Relaxed point defects in AuAgSc2O4 (Pbcm)

Each is one defect in a periodic cell, named by the atoms that it adds and removes. Nearby atoms may have rearranged, and its site needn't be the most stable one. Unless it was free, the lattice is the bulk crystal's, which may come from another functional.

Au in place of one O atom (Ag16Au17O63Sc32, charge +1), loosely relaxed in r2SCAN+rVV10:
128
Lattice="-12.7942 0 0 -6.3971 -11.0912 0 -6.3971 0 12.3015" pbc="T T T"
Sc -10.318 -9.649 0.011
Sc -5.553 -1.331 0.041
Sc -8.796 -1.402 0.097
Sc -11.955 -1.334 0.052
O -8.759 -10.584 1.002
O -18.41 -10.544 1.044
O -11.978 -10.527 0.988
O -16.81 -7.769 0.962
O -13.512 -7.787 0.965
O -10.37 -7.795 0.977
O -7.169 -7.789 1.019
O -11.995 -5.057 1.035
O -15.161 -5.048 0.986
O -8.764 -5.041 0.987
O -5.582 -5.025 1.029
O -10.404 -2.305 1.041
O -3.986 -2.267 1.009
O -13.573 -2.266 1.06
O -7.149 -2.283 1.087
Au -14.905 -10.081 1.945
Au -11.978 -10.592 3.033
Ag -16.8 -7.872 3.042
Au -13.553 -7.816 3.016
Au -7.194 -7.833 3.049
Au -18.467 -10.568 3.074
Ag -8.784 -10.623 3.084
Ag -10.381 -7.858 3.059
Au -12.102 -5.269 3.063
Ag -15.201 -5.064 3.063
Ag -8.707 -5.122 3.064
Au -5.578 -5.051 3.06
Ag -10.768 -2.986 3.075
Au -13.633 -2.288 3.09
Au -7.174 -2.316 3.12
Ag -4.015 -2.289 3.089
Ag -9.578 -0.742 3.473
O -18.415 -10.646 5.1
O -11.996 -10.645 5.071
O -16.805 -7.883 5.114
O -13.59 -7.857 5.051
O -10.411 -7.879 5.139
O -7.208 -7.867 5.077
O -15.194 -5.085 5.137
O -12.027 -5.115 5.091
O -8.794 -5.093 5.139
O -5.611 -5.069 5.087
O -13.604 -2.312 5.117
O -7.216 -2.3 5.145
O -21.589 -10.658 5.161
O -15.19 -10.672 5.199
O -16.805 -2.315 5.166
O -10.405 -2.325 5.168
Sc -20.02 -9.714 6.142
Sc -16.764 -9.713 6.139
Sc -13.626 -9.721 6.086
Sc -10.384 -9.72 6.147
Sc -11.986 -6.956 6.145
Sc -18.38 -6.938 6.094
Sc -15.223 -6.941 6.112
Sc -8.825 -6.944 6.136
Sc -7.22 -4.169 6.149
Sc -16.78 -4.165 6.153
Sc -13.627 -4.174 6.152
Sc -10.382 -4.177 6.15
Sc -15.226 -1.393 6.186
Sc -11.993 -1.401 6.166
Sc -5.58 -1.39 6.16
Sc -8.813 -1.387 6.288
O -18.408 -8.781 7.147
O -15.178 -8.769 7.12
O -8.793 -8.78 7.138
O -16.815 -6.022 7.114
O -10.416 -6.02 7.133
O -12.017 -8.804 7.171
O -19.983 -6.031 7.169
O -13.603 -6.032 7.175
O -12.011 -3.261 7.193
O -8.798 -3.272 7.173
O -18.404 -3.249 7.202
O -15.19 -3.248 7.16
O -13.595 -0.467 7.223
O -10.444 -0.46 7.176
O -7.166 -0.455 7.22
O -4.018 -0.458 7.185
Ag -21.588 -8.757 9.214
Au -11.986 -8.764 9.194
Au -18.342 -8.741 9.155
Ag -15.146 -8.747 9.199
Au -19.991 -5.992 9.198
Ag -16.804 -5.972 9.189
Au -13.602 -5.986 9.201
Ag -10.414 -5.976 9.208
Au -18.371 -3.209 9.233
Ag -15.162 -3.195 9.24
Au -11.988 -3.214 9.227
Ag -8.766 -3.233 9.242
Ag -10.437 -0.437 9.248
Au -7.173 -0.439 9.247
Ag -16.788 -0.43 9.295
Au -13.627 -0.444 9.257
O -18.275 -8.691 11.175
O -12.002 -8.721 11.228
O -19.968 -5.959 11.228
O -13.571 -5.938 11.231
O -21.579 -8.761 11.306
O -15.154 -8.723 11.281
O -16.763 -5.927 11.269
O -10.376 -5.94 11.283
O -18.375 -3.171 11.267
O -11.983 -3.168 11.26
O -8.764 -3.173 11.311
O -15.162 -3.141 11.333
O -13.628 -0.434 11.309
O -10.39 -0.409 11.318
O -7.153 -0.426 11.275
O -16.711 -0.384 11.422
Sc -19.862 -9.596 12.038
Sc -23.235 -9.594 12.253
Sc -13.61 -9.649 12.293
Sc -21.584 -6.874 12.294
Sc -18.324 -6.855 12.263
Sc -15.185 -6.874 12.269
Sc -11.967 -6.85 12.269
Sc -19.991 -4.111 12.285
Sc -16.754 -4.113 12.289
Sc -13.582 -4.11 12.298
Sc -10.353 -4.104 12.292
Sc -8.794 -1.339 12.3

Au in place of one O atom (Ag16Au17O63Sc32, charge +3), loosely relaxed in r2SCAN+rVV10:
128
Lattice="-12.7942 0 0 -6.3971 -11.0912 0 -6.3971 0 12.3015" pbc="T T T"
Sc -10.326 -9.675 0.022
Sc -7.234 -9.675 0.008
Sc -7.191 -4.157 0.011
Sc -11.962 -1.362 0.03
Sc -5.561 -1.36 0.017
O -18.377 -10.562 1.043
O -11.999 -10.568 1.022
O -8.77 -10.614 1.019
O -16.815 -7.828 0.972
O -13.513 -7.785 0.987
O -10.391 -7.818 0.982
O -7.182 -7.819 1.035
O -15.176 -5.07 0.984
O -12.013 -5.085 1.033
O -8.781 -5.069 0.991
O -5.591 -5.041 1.038
O -10.371 -2.31 1
O -4.007 -2.293 1.003
O -13.572 -2.287 1.053
O -7.211 -2.275 1.06
Au -14.794 -9.924 2.476
Ag -16.84 -7.869 3.04
Au -13.491 -7.721 3.013
Ag -10.815 -3.022 3.003
Au -18.42 -10.564 3.066
Au -11.971 -10.605 3.055
Ag -8.771 -10.632 3.093
Ag -10.345 -7.862 3.06
Au -7.19 -7.853 3.062
Au -12.12 -5.278 3.061
Ag -15.221 -5.053 3.055
Ag -8.72 -5.117 3.06
Au -5.597 -5.037 3.065
Au -13.637 -2.288 3.08
Au -7.22 -2.281 3.089
Ag -4.013 -2.277 3.076
Ag -9.621 -0.806 3.519
O -13.569 -7.825 5.038
O -18.395 -10.62 5.088
O -11.988 -10.619 5.08
O -16.793 -7.861 5.107
O -10.398 -7.855 5.132
O -7.193 -7.853 5.083
O -15.182 -5.068 5.122
O -12.017 -5.098 5.075
O -8.785 -5.073 5.125
O -5.607 -5.05 5.082
O -13.586 -2.286 5.101
O -10.392 -2.284 5.11
O -7.22 -2.268 5.112
O -4.009 -2.293 5.143
O -21.571 -10.628 5.157
O -15.176 -10.646 5.156
Sc -13.608 -9.695 6.1
Sc -10.366 -9.695 6.15
Sc -18.369 -6.916 6.105
Sc -15.212 -6.912 6.119
Sc -8.813 -6.922 6.143
Sc -13.617 -4.151 6.145
Sc -10.368 -4.153 6.131
Sc -16.772 -4.143 6.142
Sc -7.212 -4.147 6.138
Sc -20.01 -9.69 6.158
Sc -16.754 -9.681 6.15
Sc -11.969 -6.928 6.156
Sc -15.218 -1.371 6.165
Sc -11.985 -1.378 6.169
Sc -5.568 -1.371 6.152
Sc -8.796 -1.367 6.315
O -15.162 -8.75 7.115
O -16.802 -5.996 7.107
O -10.404 -5.982 7.128
O -15.181 -3.223 7.132
O -18.389 -8.761 7.16
O -12.004 -8.78 7.17
O -8.783 -8.757 7.151
O -19.974 -6.003 7.165
O -13.59 -6.006 7.176
O -11.99 -3.237 7.177
O -8.794 -3.247 7.157
O -5.607 -3.224 7.188
O -13.584 -0.455 7.224
O -10.427 -0.437 7.167
O -7.161 -0.43 7.216
O -4.008 -0.442 7.166
Ag -21.557 -8.771 9.241
Au -18.361 -8.752 9.173
Au -11.983 -8.762 9.19
Ag -15.147 -8.747 9.204
Au -20.002 -5.998 9.193
Ag -16.802 -5.981 9.181
Au -13.598 -5.993 9.206
Ag -10.419 -5.973 9.209
Au -18.377 -3.213 9.222
Ag -15.158 -3.239 9.197
Au -11.986 -3.215 9.217
Ag -8.769 -3.236 9.231
Ag -10.439 -0.432 9.246
Au -7.18 -0.436 9.248
Ag -16.798 -0.425 9.269
Au -13.633 -0.432 9.261
O -18.322 -8.742 11.204
O -12.03 -8.73 11.225
O -19.985 -5.99 11.226
O -13.575 -5.972 11.243
O -15.169 -8.758 11.294
O -16.769 -5.959 11.261
O -10.395 -5.983 11.293
O -18.382 -3.2 11.262
O -15.174 -3.239 11.278
O -12.01 -3.193 11.257
O -8.779 -3.193 11.306
O -13.639 -0.409 11.33
O -10.403 -0.425 11.323
O -7.158 -0.439 11.28
O -21.564 -8.82 11.369
O -16.714 -0.387 11.407
Sc -23.283 -9.59 12.184
Sc -19.858 -9.605 12.152
Sc -18.328 -6.873 12.231
Sc -15.197 -1.503 12.217
Sc -21.602 -6.888 12.286
Sc -15.198 -6.906 12.267
Sc -11.987 -6.867 12.298
Sc -16.776 -4.159 12.29
Sc -20.008 -4.133 12.269
Sc -10.365 -4.127 12.273
Sc -8.805 -1.363 12.299

Au in place of one O atom (Ag16Au17O63Sc32, charge -1), loosely relaxed in r2SCAN+rVV10:
128
Lattice="-12.7942 0 0 -6.3971 -11.0912 0 -6.3971 0 12.3015" pbc="T T T"
Sc -12.058 -6.994 0.013
Sc -8.9 -6.978 0.027
Sc -10.441 -4.228 0.015
Sc -5.655 -1.444 0
Sc -2.492 -1.444 0.065
Sc -16.798 -9.737 0.338
O -10.5 -2.385 0.942
O -15.125 -10.768 0.97
O -8.955 -10.65 0.964
O -13.669 -7.907 1.048
O -10.489 -7.919 1.002
O -7.281 -7.921 1.015
O -16.867 -7.769 0.978
O -15.257 -5.146 0.965
O -12.084 -5.137 1.028
O -8.846 -5.134 0.989
O -5.689 -5.124 1.018
O -13.681 -2.49 1.006
O -7.27 -2.386 1.026
O -4.09 -2.386 1.002
O -12.054 -10.682 1.056
Au -18.965 -11.004 1.913
Au -5.646 -5.066 3.05
Ag -15.081 -4.988 3.044
Au -13.62 -2.363 3.041
Ag -10.486 -2.05 3.036
Ag -14.628 -10.77 3.103
Au -11.864 -10.622 3.089
Ag -8.834 -10.591 3.064
Au -13.632 -7.879 3.084
Ag -10.442 -7.873 3.088
Au -7.205 -7.91 3.057
Ag -16.654 -7.329 3.092
Au -12.014 -5.109 3.056
Ag -8.793 -5.115 3.06
Au -7.213 -2.371 3.057
Ag -4.045 -2.339 3.071
Au -17.093 -9.958 3.25
O -11.923 -10.581 5.126
O -19.947 -7.832 5.095
O -13.545 -7.835 5.121
O -15.139 -5.056 5.132
O -11.97 -5.062 5.083
O -8.76 -5.072 5.128
O -5.574 -5.05 5.08
O -16.765 -2.279 5.137
O -13.555 -2.273 5.072
O -10.37 -2.264 5.137
O -7.15 -2.286 5.085
O -21.561 -10.591 5.16
O -15.054 -10.633 5.247
O -10.376 -7.857 5.173
O -16.755 -7.751 5.219
O -18.417 -10.616 5.261
Sc -16.743 -9.685 6.077
Sc -8.777 -6.917 6.142
Sc -16.736 -4.132 6.119
Sc -13.569 -4.119 6.132
Sc -10.349 -4.114 6.102
Sc -7.188 -4.135 6.117
Sc -5.539 -1.356 6.137
Sc -15.176 -1.349 6.138
Sc -19.944 -9.69 6.162
Sc -13.566 -9.676 6.214
Sc -10.324 -9.678 6.223
Sc -18.337 -6.901 6.163
Sc -15.176 -6.897 6.178
Sc -11.942 -6.907 6.152
Sc -8.78 -1.355 6.167
Sc -11.941 -1.317 6.151
O -15.148 -8.736 7.15
O -10.369 -5.96 7.119
O -15.151 -3.204 7.12
O -8.753 -3.227 7.128
O -21.543 -8.731 7.193
O -18.346 -8.724 7.207
O -19.966 -5.969 7.177
O -13.538 -5.963 7.193
O -16.769 -5.926 7.164
O -18.364 -3.218 7.154
O -11.966 -3.223 7.18
O -16.768 -0.453 7.185
O -13.605 -0.471 7.217
O -7.112 -0.473 7.21
O -10.343 -0.431 7.166
O -11.952 -8.739 7.265
Au -18.409 -8.777 9.219
Ag -15.232 -8.761 9.198
Au -20.025 -6.035 9.199
Ag -16.833 -6.002 9.237
Au -13.619 -6.02 9.217
Ag -10.44 -6.001 9.188
Au -18.396 -3.283 9.171
Au -12.005 -3.255 9.206
Ag -15.191 -3.245 9.197
Ag -8.814 -3.243 9.205
Au -13.64 -0.505 9.228
Ag -10.438 -0.485 9.229
Au -7.223 -0.51 9.222
Ag -21.625 -8.814 9.28
Au -11.976 -8.835 9.308
Ag -16.843 -0.42 9.296
O -18.492 -8.822 11.242
O -20.049 -6.104 11.222
O -13.676 -6.078 11.242
O -18.46 -3.383 11.191
O -12.069 -3.285 11.239
O -13.631 -0.539 11.242
O -7.309 -0.542 11.242
O -15.326 -8.785 11.258
O -16.878 -6.067 11.313
O -10.488 -6.033 11.256
O -15.265 -3.293 11.273
O -8.875 -3.268 11.282
O -10.477 -0.533 11.304
O -21.705 -8.871 11.371
O -12.025 -8.917 11.357
O -16.931 -0.417 11.412
Sc -13.768 -9.733 12.144
Sc -18.467 -1.541 12.124
Sc -21.69 -6.992 12.248
Sc -20.101 -4.253 12.233
Sc -20.081 -9.766 12.273
Sc -16.889 -9.758 12.265
Sc -12.051 -6.998 12.276
Sc -13.683 -4.213 12.252
Sc -10.451 -4.216 12.277
Sc -15.3 -1.437 12.273

Au in place of one O atom (Ag16Au17O63Sc32, charge -3), loosely relaxed in r2SCAN+rVV10:
128
Lattice="-12.7942 0 0 -6.3971 -11.0912 0 -6.3971 0 12.3015" pbc="T T T"
Sc -12.019 -7.002 0.006
Sc -8.865 -6.993 0.037
Sc -10.41 -4.239 0.048
Sc -2.366 -1.48 0.296
Sc -16.803 -9.765 0.351
O -13.458 -2.555 0.691
O -8.925 -10.56 0.936
O -15.203 -5.144 0.927
O -10.472 -2.379 0.909
O -15.11 -10.771 0.996
O -12.028 -10.682 1.039
O -13.635 -7.91 1.047
O -10.459 -7.931 0.993
O -7.233 -7.919 1.021
O -16.833 -7.771 0.972
O -12.062 -5.16 1.013
O -8.807 -5.148 0.996
O -5.65 -5.143 1.012
O -7.245 -2.376 1.019
O -4.124 -2.428 0.961
Au -12.653 -0.16 1.854
Au -12.008 -5.078 3.041
Ag -8.768 -5.126 3.05
Au -5.615 -5.089 3.039
Ag -15.04 -4.813 3.024
Au -7.235 -2.334 3.047
Ag -10.591 -2.053 3.017
Ag -14.788 -10.7 3.109
Au -11.923 -10.617 3.079
Ag -8.861 -10.455 3.074
Au -13.588 -7.862 3.082
Ag -10.431 -7.887 3.08
Au -7.164 -7.907 3.067
Ag -16.489 -7.287 3.082
Ag -4.272 -2.352 3.065
Au -14.346 -1.986 3.055
Au -17.34 -9.84 3.194
O -11.936 -10.558 5.121
O -19.942 -7.822 5.108
O -13.541 -7.815 5.117
O -11.977 -5.052 5.073
O -8.761 -5.069 5.103
O -15.128 -5.037 5.14
O -5.569 -5.05 5.067
O -7.167 -2.256 5.074
O -10.371 -2.236 5.13
O -15.051 -10.619 5.226
O -8.766 -10.506 5.201
O -10.381 -7.844 5.168
O -16.747 -7.721 5.214
O -4.036 -2.291 5.161
O -18.425 -10.613 5.295
O -13.441 -2.309 5.279
Sc -16.747 -9.672 6.029
Sc -15.134 -1.361 5.972
Sc -11.938 -6.885 6.149
Sc -8.781 -6.906 6.128
Sc -16.729 -4.112 6.121
Sc -10.347 -4.098 6.063
Sc -7.192 -4.116 6.07
Sc -5.532 -1.335 6.147
Sc -19.951 -9.677 6.208
Sc -13.564 -9.658 6.206
Sc -10.321 -9.672 6.238
Sc -18.33 -6.885 6.158
Sc -15.173 -6.869 6.177
Sc -13.562 -4.084 6.176
Sc -11.95 -1.322 6.223
Sc -8.786 -1.343 6.166
O -15.149 -8.724 7.133
O -10.362 -5.943 7.104
O -7.175 -5.944 7.148
O -15.186 -3.179 7.128
O -8.746 -3.221 7.108
O -5.609 -3.215 7.115
O -21.553 -8.684 7.219
O -18.329 -8.699 7.205
O -13.529 -5.978 7.213
O -16.77 -5.914 7.174
O -11.884 -3.261 7.225
O -16.752 -0.449 7.156
O -13.644 -0.44 7.232
O -10.307 -0.395 7.192
O -7.121 -0.448 7.202
O -11.959 -8.721 7.266
Au -18.353 -3.325 9.108
Au -18.39 -8.773 9.215
Ag -15.213 -8.751 9.179
Au -20.009 -6.057 9.163
Ag -16.797 -6.006 9.247
Au -13.601 -6.029 9.232
Ag -10.415 -5.999 9.171
Au -11.967 -3.279 9.226
Ag -15.181 -3.226 9.2
Ag -8.81 -3.218 9.189
Au -13.642 -0.481 9.232
Au -7.227 -0.483 9.213
Ag -16.774 -0.405 9.25
Ag -21.619 -8.794 9.301
Au -11.962 -8.824 9.309
Ag -10.363 -0.48 9.257
O -18.315 -3.488 11.093
O -18.479 -8.834 11.235
O -15.274 -8.766 11.234
O -20.01 -6.181 11.176
O -10.461 -6.055 11.235
O -12.072 -3.306 11.238
O -13.611 -0.531 11.245
O -7.301 -0.506 11.222
O -16.83 -6.084 11.32
O -13.645 -6.078 11.254
O -15.221 -3.307 11.277
O -8.887 -3.27 11.253
O -10.413 -0.551 11.321
O -21.683 -8.886 11.385
O -11.992 -8.922 11.357
O -16.846 -0.4 11.354
Sc -18.434 -1.589 11.942
Sc -20.062 -4.265 12.117
Sc -16.848 -9.776 12.215
Sc -13.738 -9.742 12.164
Sc -21.663 -6.996 12.248
Sc -10.409 -4.215 12.246
Sc -20.059 -9.774 12.287
Sc -12.013 -7.003 12.272
Sc -13.648 -4.213 12.273
Sc -15.272 -1.447 12.27
Sc -11.996 -1.446 12.264

Au in place of one O atom (Ag16Au17O63Sc32, charge +2, atomic moments summing to 0.8 μB), loosely relaxed in r2SCAN+rVV10:
128
Lattice="-12.7942 0 0 -6.3971 -11.0912 0 -6.3971 0 12.3015" pbc="T T T"
Sc -10.318 -9.661 0.023
Sc -7.222 -9.661 -0.001
Sc -7.185 -4.132 0.006
Sc -8.797 -1.457 0.01
Sc -11.955 -1.346 0.04
Sc -5.555 -1.343 0.031
O -18.394 -10.554 1.048
O -8.761 -10.598 1.011
O -11.994 -10.543 1.003
O -16.811 -7.785 0.967
O -13.516 -7.793 0.975
O -10.38 -7.804 0.98
O -7.172 -7.802 1.025
O -15.166 -5.055 0.984
O -12.006 -5.074 1.034
O -8.771 -5.054 0.988
O -5.585 -5.03 1.033
O -10.39 -2.311 1.02
O -3.994 -2.276 1.007
O -13.571 -2.274 1.055
O -7.176 -2.277 1.075
Au -14.892 -9.989 2.174
Au -11.988 -10.601 3.045
Ag -16.833 -7.86 3.044
Au -13.522 -7.776 3.017
Ag -10.796 -3.002 3.037
Au -18.448 -10.567 3.073
Ag -8.77 -10.628 3.089
Ag -10.368 -7.863 3.061
Au -7.2 -7.845 3.055
Au -12.117 -5.28 3.062
Ag -15.209 -5.057 3.059
Ag -8.717 -5.116 3.061
Au -5.587 -5.049 3.063
Au -13.634 -2.288 3.084
Au -7.189 -2.304 3.106
Ag -4.011 -2.283 3.084
Ag -9.564 -0.764 3.472
O -13.58 -7.842 5.046
O -18.405 -10.635 5.095
O -11.994 -10.634 5.077
O -16.802 -7.875 5.113
O -10.407 -7.871 5.137
O -7.203 -7.863 5.08
O -15.189 -5.078 5.129
O -12.024 -5.111 5.081
O -8.79 -5.086 5.13
O -5.611 -5.063 5.084
O -13.595 -2.301 5.108
O -10.389 -2.294 5.126
O -7.215 -2.287 5.13
O -15.183 -10.66 5.185
O -21.581 -10.647 5.16
O -16.804 -2.307 5.157
Sc -16.756 -9.702 6.145
Sc -13.621 -9.711 6.09
Sc -10.377 -9.711 6.148
Sc -18.376 -6.931 6.101
Sc -15.221 -6.928 6.116
Sc -8.822 -6.936 6.138
Sc -16.777 -4.158 6.146
Sc -13.623 -4.165 6.148
Sc -10.375 -4.162 6.132
Sc -7.218 -4.16 6.145
Sc -20.017 -9.705 6.15
Sc -11.978 -6.945 6.155
Sc -15.224 -1.386 6.175
Sc -11.986 -1.392 6.165
Sc -5.574 -1.382 6.158
Sc -8.804 -1.372 6.299
O -15.17 -8.758 7.12
O -8.79 -8.771 7.145
O -16.811 -6.011 7.112
O -10.41 -5.997 7.128
O -15.186 -3.239 7.147
O -18.401 -8.775 7.154
O -12.012 -8.794 7.174
O -19.982 -6.02 7.167
O -13.599 -6.021 7.176
O -8.798 -3.259 7.161
O -18.403 -3.24 7.196
O -11.999 -3.25 7.182
O -13.589 -0.465 7.223
O -10.439 -0.452 7.175
O -4.013 -0.452 7.179
O -7.161 -0.444 7.22
Ag -21.574 -8.77 9.229
Au -11.983 -8.767 9.196
Au -18.353 -8.75 9.163
Ag -15.146 -8.747 9.202
Au -19.996 -5.997 9.195
Ag -16.803 -5.976 9.186
Au -13.6 -5.988 9.204
Ag -10.418 -5.972 9.205
Au -18.375 -3.211 9.228
Ag -15.161 -3.212 9.221
Au -11.991 -3.215 9.22
Ag -8.769 -3.234 9.233
Ag -10.441 -0.436 9.249
Au -7.172 -0.439 9.247
Ag -16.786 -0.422 9.289
Au -13.635 -0.439 9.258
O -18.296 -8.716 11.189
O -12.003 -8.731 11.234
O -19.974 -5.973 11.226
O -13.572 -5.951 11.237
O -21.573 -8.787 11.34
O -15.16 -8.739 11.288
O -10.385 -5.954 11.284
O -16.765 -5.943 11.267
O -18.376 -3.184 11.264
O -15.167 -3.183 11.311
O -11.996 -3.178 11.258
O -8.769 -3.18 11.306
O -13.634 -0.423 11.318
O -10.396 -0.413 11.322
O -7.152 -0.431 11.278
O -16.707 -0.379 11.424
Sc -19.858 -9.601 12.088
Sc -23.252 -9.588 12.24
Sc -18.325 -6.864 12.247
Sc -21.593 -6.873 12.283
Sc -15.189 -6.89 12.27
Sc -11.975 -6.855 12.28
Sc -19.998 -4.119 12.276
Sc -16.767 -4.136 12.293
Sc -10.356 -4.11 12.283
Sc -8.798 -1.348 12.299

Au in place of one O atom (Ag16Au17O63Sc32, charge -2, atomic moments summing to 0.7 μB), loosely relaxed in r2SCAN+rVV10:
128
Lattice="-12.7942 0 0 -6.3971 -11.0912 0 -6.3971 0 12.3015" pbc="T T T"
Sc -13.605 -9.756 0.001
Sc -7.295 -9.738 -0.001
Sc -11.977 -6.989 0.007
Sc -8.827 -6.987 0.02
Sc -10.371 -4.238 0.027
Sc -16.719 -9.713 0.236
Sc -2.387 -1.49 0.257
O -13.424 -2.484 0.672
O -15.175 -5.127 0.922
O -10.452 -2.373 0.888
O -4.128 -2.42 0.944
O -15.09 -10.728 1.012
O -11.998 -10.68 1.041
O -8.884 -10.594 0.973
O -13.596 -7.888 1.044
O -10.418 -7.926 0.993
O -7.198 -7.889 1.04
O -16.767 -7.748 0.962
O -12.026 -5.14 1.013
O -8.78 -5.144 0.99
O -5.623 -5.137 1.008
O -7.227 -2.359 1.019
Au -12.759 -0.526 2.063
Au -17.602 -9.831 2.929
Au -11.993 -5.087 3.044
Au -5.608 -5.098 3.035
Ag -15.06 -4.936 3.026
Au -7.274 -2.303 3.048
Ag -10.511 -2.223 3.001
Ag -14.969 -10.62 3.11
Au -11.967 -10.611 3.086
Ag -8.889 -10.522 3.098
Au -13.579 -7.851 3.081
Ag -10.416 -7.897 3.082
Au -7.179 -7.879 3.078
Ag -16.52 -7.394 3.085
Ag -8.779 -5.115 3.05
Ag -4.417 -2.344 3.064
Au -14.526 -2.145 3.106
O -11.97 -10.559 5.129
O -13.557 -7.822 5.119
O -7.165 -7.814 5.109
O -15.144 -5.051 5.137
O -11.994 -5.054 5.076
O -8.778 -5.068 5.107
O -5.587 -5.054 5.06
O -10.384 -2.244 5.109
O -7.195 -2.244 5.075
O -18.393 -10.576 5.238
O -15.115 -10.594 5.202
O -8.787 -10.533 5.207
O -16.761 -7.768 5.192
O -10.396 -7.848 5.171
O -4.054 -2.274 5.174
O -13.494 -2.29 5.289
Sc -16.772 -9.672 6.096
Sc -8.797 -6.905 6.134
Sc -16.748 -4.114 6.101
Sc -10.365 -4.102 6.073
Sc -7.211 -4.116 6.069
Sc -15.166 -1.362 6.051
Sc -19.959 -9.677 6.164
Sc -13.588 -9.659 6.207
Sc -10.341 -9.668 6.237
Sc -18.344 -6.886 6.15
Sc -15.187 -6.876 6.174
Sc -11.955 -6.89 6.152
Sc -13.579 -4.081 6.169
Sc -11.967 -1.312 6.163
Sc -8.81 -1.341 6.158
Sc -5.558 -1.334 6.16
O -10.379 -5.945 7.107
O -7.182 -5.947 7.145
O -15.209 -3.196 7.138
O -8.765 -3.211 7.107
O -5.626 -3.22 7.111
O -18.357 -8.701 7.209
O -15.162 -8.721 7.155
O -8.762 -8.695 7.198
O -13.549 -5.978 7.208
O -16.787 -5.927 7.152
O -11.905 -3.237 7.204
O -13.622 -0.415 7.223
O -10.341 -0.406 7.186
O -7.165 -0.44 7.215
O -3.987 -0.44 7.175
O -11.981 -8.727 7.276
Au -18.351 -3.323 9.103
Au -18.373 -8.766 9.222
Ag -15.167 -8.765 9.215
Au -19.987 -6.04 9.163
Ag -16.786 -6.015 9.228
Au -13.592 -6.029 9.227
Ag -10.414 -5.994 9.172
Au -11.97 -3.264 9.208
Ag -15.173 -3.229 9.205
Ag -8.803 -3.207 9.19
Au -13.626 -0.454 9.228
Au -7.212 -0.449 9.239
Ag -21.58 -8.779 9.275
Au -11.967 -8.827 9.323
Ag -10.365 -0.476 9.252
Ag -16.766 -0.384 9.26
O -18.295 -3.474 11.09
O -18.424 -8.828 11.244
O -19.958 -6.136 11.179
O -10.429 -6.046 11.233
O -12.055 -3.301 11.223
O -13.604 -0.505 11.244
O -15.186 -8.802 11.285
O -16.791 -6.083 11.307
O -13.61 -6.073 11.251
O -15.193 -3.284 11.28
O -8.856 -3.253 11.262
O -10.377 -0.538 11.321
O -7.239 -0.45 11.262
O -21.613 -8.854 11.361
O -11.974 -8.925 11.385
O -16.812 -0.375 11.363
Sc -18.387 -1.589 11.896
Sc -20.027 -4.241 12.149
Sc -16.802 -9.771 12.233
Sc -21.608 -6.959 12.23
Sc -10.392 -4.205 12.242
Sc -11.981 -1.437 12.236
Sc -11.977 -6.985 12.27
Sc -13.623 -4.205 12.273
Sc -15.236 -1.433 12.29
